Relaxed structures: Fm-3m Au(100) on Ia-3 Dy2O3(110)

9 cells of Au(100) on 1 of Dy2O3(110), with [011] along [1-1-1]; the film is strained by +5.0% and −1.1% in the plane and −3.5% along its normal. The learned potential PET-MAD placed the film on the substrate, for up to three pairs of terminations. DFT then relaxed up to 6 Å on each side of the interface, with the rest of the substrate held and the rest of the film rigid, and the same atoms of each slab alone.

The interface (Au54Dy40O60), relaxed in r2SCAN+rVV10:
154
Lattice="9.1537 0 0 -3.0512 8.6302 0 0 0 43.2" pbc="T T F"
O 5.145 0.819 6.907
Dy 1.732 5.115 6.95
O 5.414 7.994 6.917
O 3.921 5.131 6.989
O -0.434 5.513 7.115
Dy 4.372 2.923 7.152
O 2.042 3.065 7.239
Dy -1.75 7.255 7.168
Dy 7.298 1.181 7.328
O 6.482 3.267 7.303
Dy 4.388 6.594 8.532
O -0.758 8.537 8.537
O 2.034 6.392 8.663
O -0.49 2.267 8.821
Dy -1.495 4.277 8.787
O 6.594 6.322 8.94
Dy 1.499 8.612 8.853
Dy 1.683 2.012 9.139
O 6.784 0.093 9.188
O 4.015 2.174 9.178
O 6.587 3.245 10.602
O 4.064 5.603 10.579
Dy -1.329 7.393 10.553
O -0.474 5.253 10.685
Dy 7.806 1.363 10.765
Dy 1.725 5.671 10.781
O 0.847 0.788 10.94
O 2.048 3.466 10.85
O 0.833 7.826 10.924
Dy 4.392 3.39 11.003
O 3.904 8.624 12.316
Dy 7.432 4.454 12.395
O -2.324 6.708 12.404
O 3.779 1.839 12.547
Dy 1.526 2.158 12.635
Dy 4.577 6.473 12.635
O -0.727 2.476 12.724
O 2.324 6.237 12.866
Dy 1.722 8.491 12.876
O 5.25 4.321 12.955
Dy 7.825 0.94 14.263
O 2.199 3.51 14.339
O -0.852 5.114 14.349
O 0.997 0.856 14.427
Dy 4.38 2.958 14.504
Dy -1.722 7.273 14.504
O 0.475 7.698 14.58
O 5.628 1.086 14.669
Dy 1.329 5.533 14.745
O 5.106 7.374 14.658
O 8.157 2.112 16.141
Dy 1.329 2.297 16.131
O 5.375 4.233 16.053
O 2.577 6.612 16.284
Dy 4.577 0 16.372
Dy -1.526 4.315 16.372
O 3.526 2.018 16.461
Dy 4.774 6.334 16.613
O -2.054 6.518 16.604
O 0.727 4.397 16.692
Dy 4.774 3.097 18
O 0.997 1.256 18.086
O 0.475 7.545 18.076
O 5.628 0.932 18.164
Dy 7.825 1.357 18.241
Dy 1.722 5.672 18.241
O 5.106 7.774 18.317
O 6.955 3.516 18.395
O 3.904 5.12 18.406
Dy -1.722 7.691 18.482
O 0.841 4.305 19.782
Dy 4.369 0.144 19.873
O 3.785 2.394 19.88
O 6.832 6.154 20.038
Dy 1.528 2.144 20.11
Dy 4.582 6.48 20.099
O 2.331 6.801 20.176
O 8.417 1.913 20.34
Dy -1.319 4.169 20.336
O -0.871 8.615 20.421
Dy 1.755 5.274 21.731
O 5.244 0.835 21.835
O 4.056 5.185 21.867
O 5.231 7.805 21.867
Dy 4.405 2.995 21.994
Dy -1.735 7.256 22.046
O 2.105 3.067 22.104
O 6.626 3.4 22.114
O -0.462 5.391 22.153
Dy 7.468 1.233 22.284
O 2.346 0.023 23.361
O 2.088 6.532 23.465
O -0.339 2.371 23.582
Dy 4.343 6.646 23.564
Dy -1.399 4.3 23.753
Dy 1.519 8.608 23.755
O 6.468 6.087 23.878
Dy 1.776 1.966 23.95
O 6.782 0.093 24.109
O 4.005 2.271 24.064
Au 3.704 3.046 26.202
Au 6.441 5.967 26.212
Au 6.67 0.177 26.299
Au 0.414 5.875 26.327
Au 0.451 0.221 26.392
Au 0.302 3.071 26.402
Au 6.567 3.055 26.366
Au 3.416 5.867 26.361
Au 3.331 0.069 26.495
Au 5.013 1.534 28.278
Au 1.945 1.64 28.329
Au 1.973 4.413 28.27
Au 4.979 4.445 28.307
Au -1.188 4.495 28.344
Au 1.969 7.336 28.301
Au 4.977 7.305 28.307
Au 8 1.557 28.388
Au -1.226 7.277 28.354
Au 0.396 0.139 30.337
Au 3.425 0.114 30.302
Au 6.486 0.109 30.339
Au 0.378 3.025 30.313
Au 3.473 2.983 30.312
Au 6.472 2.998 30.337
Au 0.426 5.88 30.287
Au 3.424 5.868 30.322
Au 6.45 5.878 30.35
Au 1.908 1.559 32.309
Au 4.959 1.559 32.309
Au 8.011 1.559 32.309
Au -1.143 4.436 32.309
Au 1.908 4.436 32.309
Au 4.959 4.436 32.309
Au -1.143 7.313 32.309
Au 1.908 7.313 32.309
Au 4.959 7.313 32.309
Au 0.378 0.115 34.311
Au 3.429 0.115 34.311
Au 6.481 0.115 34.311
Au 0.378 2.991 34.311
Au 3.429 2.991 34.311
Au 6.481 2.991 34.311
Au 0.378 5.868 34.311
Au 3.429 5.868 34.311
Au 6.481 5.868 34.311
Au 1.905 1.555 36.271
Au 4.956 1.555 36.271
Au 8.007 1.555 36.271
Au -1.146 4.432 36.271
Au 1.905 4.432 36.271
Au 4.956 4.432 36.271
Au -1.146 7.308 36.271
Au 1.905 7.308 36.271
Au 4.956 7.308 36.271

The strained slab of Fm-3m Au(100) alone (Au54), relaxed in r2SCAN+rVV10:
54
Lattice="9.1537 0 0 -3.0512 8.6302 0 0 0 23.04" pbc="T T F"
Au 0.39 0.114 6.597
Au 3.442 0.114 6.597
Au 6.493 0.114 6.597
Au 0.39 2.991 6.597
Au 3.442 2.991 6.597
Au 6.493 2.991 6.597
Au 0.39 5.868 6.597
Au 3.442 5.868 6.597
Au 6.493 5.868 6.597
Au 1.915 1.552 8.54
Au 4.967 1.552 8.54
Au 8.018 1.552 8.54
Au -1.136 4.429 8.54
Au 1.915 4.429 8.54
Au 4.967 4.429 8.54
Au -1.136 7.306 8.54
Au 1.915 7.306 8.54
Au 4.967 7.306 8.54
Au 0.389 0.115 10.533
Au 3.441 0.115 10.533
Au 6.492 0.115 10.533
Au 0.389 2.992 10.533
Au 3.441 2.992 10.533
Au 6.492 2.992 10.533
Au 0.389 5.869 10.533
Au 3.441 5.869 10.533
Au 6.492 5.869 10.533
Au 1.914 1.554 12.514
Au 4.965 1.554 12.514
Au 8.017 1.554 12.514
Au -1.137 4.431 12.514
Au 1.914 4.431 12.514
Au 4.965 4.431 12.514
Au -1.137 7.308 12.514
Au 1.914 7.308 12.514
Au 4.965 7.308 12.514
Au 0.384 0.11 14.516
Au 3.435 0.11 14.516
Au 6.487 0.11 14.516
Au 0.384 2.986 14.516
Au 3.435 2.986 14.516
Au 6.487 2.986 14.516
Au 0.384 5.863 14.516
Au 3.435 5.863 14.516
Au 6.487 5.863 14.516
Au 1.911 1.55 16.476
Au 4.962 1.55 16.476
Au 8.013 1.55 16.476
Au -1.14 4.427 16.476
Au 1.911 4.427 16.476
Au 4.962 4.427 16.476
Au -1.14 7.303 16.476
Au 1.911 7.303 16.476
Au 4.962 7.303 16.476

The interface (Au54Dy40O60), relaxed in r2SCAN+rVV10:
154
Lattice="9.1537 0 0 -3.0512 8.6302 0 0 0 43.2" pbc="T T F"
O 0.855 4.252 6.848
O 3.824 2.335 6.91
Dy 4.31 0.214 7.035
O 6.643 5.915 7.066
O 2.444 6.97 7.107
Dy 1.538 2.22 7.215
Dy 4.603 6.518 7.244
O -0.663 1.954 7.418
Dy -1.241 4.162 7.393
O 2.265 0.017 7.457
Dy 1.72 5.336 8.56
O 4.033 5.219 8.837
O 5.244 7.819 8.798
O 5.243 0.812 8.859
Dy 4.401 2.991 8.949
Dy -1.712 7.254 8.873
O 2.08 3.1 9.134
O 6.592 3.377 9.094
O -0.466 5.39 9.095
Dy 7.465 1.255 9.2
O -0.734 8.53 10.51
O 2.052 6.427 10.585
Dy 4.372 6.618 10.63
O -0.462 2.306 10.774
Dy -1.512 4.323 10.849
Dy 4.572 0 10.862
O 6.577 6.33 10.913
Dy 1.731 2.022 11.077
O 4.048 2.21 11.077
O 6.841 0.073 11.172
Dy -1.329 7.412 12.474
O 6.577 3.229 12.55
O -0.475 5.248 12.638
O 4.048 5.572 12.56
Dy 7.825 1.357 12.715
Dy 1.722 5.672 12.715
O 2.054 3.459 12.792
O 0.852 0.805 12.88
O 0.852 7.831 12.87
Dy 4.38 3.375 12.956
Dy 7.432 4.454 14.343
O 3.904 8.624 14.264
O -2.324 6.708 14.352
O 3.779 1.839 14.495
Dy 1.526 2.158 14.584
Dy 4.577 6.473 14.584
O -0.727 2.476 14.672
O 2.324 6.237 14.815
Dy 1.722 8.491 14.824
O 5.25 4.321 14.903
Dy 7.825 0.94 16.211
O 2.199 3.51 16.287
O -0.852 5.114 16.297
O 0.997 0.856 16.375
Dy 4.38 2.958 16.452
Dy -1.722 7.273 16.452
O 0.475 7.698 16.529
O 5.628 1.086 16.617
O 5.106 7.374 16.607
Dy 1.329 5.533 16.693
O 5.375 4.233 18.001
O 8.157 2.112 18.089
Dy 1.329 2.297 18.08
O 2.577 6.612 18.232
Dy 4.577 0 18.32
Dy -1.526 4.315 18.32
O 3.526 2.018 18.409
O 0.727 4.397 18.64
Dy 4.774 6.334 18.561
O -2.054 6.518 18.552
Dy 4.78 3.11 19.943
O 1.001 1.253 20.045
O 0.463 7.537 20.018
O 5.63 0.932 20.113
Dy 7.818 1.364 20.18
Dy 1.735 5.666 20.178
O 5.114 7.785 20.239
O 3.904 5.129 20.334
O 6.968 3.546 20.364
Dy -1.742 7.689 20.405
Dy 4.38 0.108 21.809
O 3.745 2.352 21.776
O 0.897 4.296 21.792
O 6.837 6.188 21.999
Dy 1.509 2.132 22.074
Dy 4.543 6.496 22.108
O 2.301 6.775 22.123
O 8.42 1.951 22.272
Dy -1.337 4.2 22.361
O -0.858 8.625 22.422
O 3.986 5.034 23.592
Dy 1.771 5.2 23.625
O 5.31 7.937 23.645
O 5.31 0.79 23.691
Dy 4.373 2.931 23.8
Dy -1.776 7.312 23.826
O 6.558 3.308 23.88
Dy 7.352 1.218 24.029
O -0.404 5.593 24.031
O 2.09 2.986 24.078
Au 2.475 2.857 26.296
Au -0.359 5.662 26.285
Au 2.469 8.612 26.337
Au -0.422 2.768 26.43
Au 5.67 5.738 26.414
Au -0.436 8.605 26.355
Au 5.806 8.576 26.43
Au 5.822 2.893 26.469
Au 2.706 5.805 26.453
Au 4.118 1.478 28.289
Au 4.139 4.267 28.331
Au 1.157 1.425 28.416
Au 7.205 1.367 28.372
Au 1.115 4.317 28.355
Au 7.298 4.325 28.382
Au -1.868 7.133 28.36
Au 1.079 7.171 28.355
Au 4.183 7.207 28.37
Au 5.715 2.866 30.346
Au 5.687 5.727 30.346
Au 2.611 8.628 30.342
Au -0.405 2.851 30.372
Au 2.655 2.881 30.371
Au -0.379 5.736 30.391
Au 2.669 5.748 30.358
Au -0.376 8.621 30.366
Au 5.722 8.599 30.362
Au 1.131 1.424 32.348
Au 4.182 1.424 32.348
Au 7.233 1.424 32.348
Au 1.131 4.301 32.348
Au 4.182 4.301 32.348
Au 7.233 4.301 32.348
Au -1.921 7.178 32.348
Au 1.131 7.178 32.348
Au 4.182 7.178 32.348
Au -0.399 2.856 34.35
Au 2.652 2.856 34.35
Au 5.703 2.856 34.35
Au -0.399 5.733 34.35
Au 2.652 5.733 34.35
Au 5.703 5.733 34.35
Au -0.399 8.61 34.35
Au 2.652 8.61 34.35
Au 5.703 8.61 34.35
Au 1.127 1.42 36.31
Au 4.178 1.42 36.31
Au 7.23 1.42 36.31
Au 1.127 4.296 36.31
Au 4.178 4.296 36.31
Au 7.23 4.296 36.31
Au -1.924 7.173 36.31
Au 1.127 7.173 36.31
Au 4.178 7.173 36.31
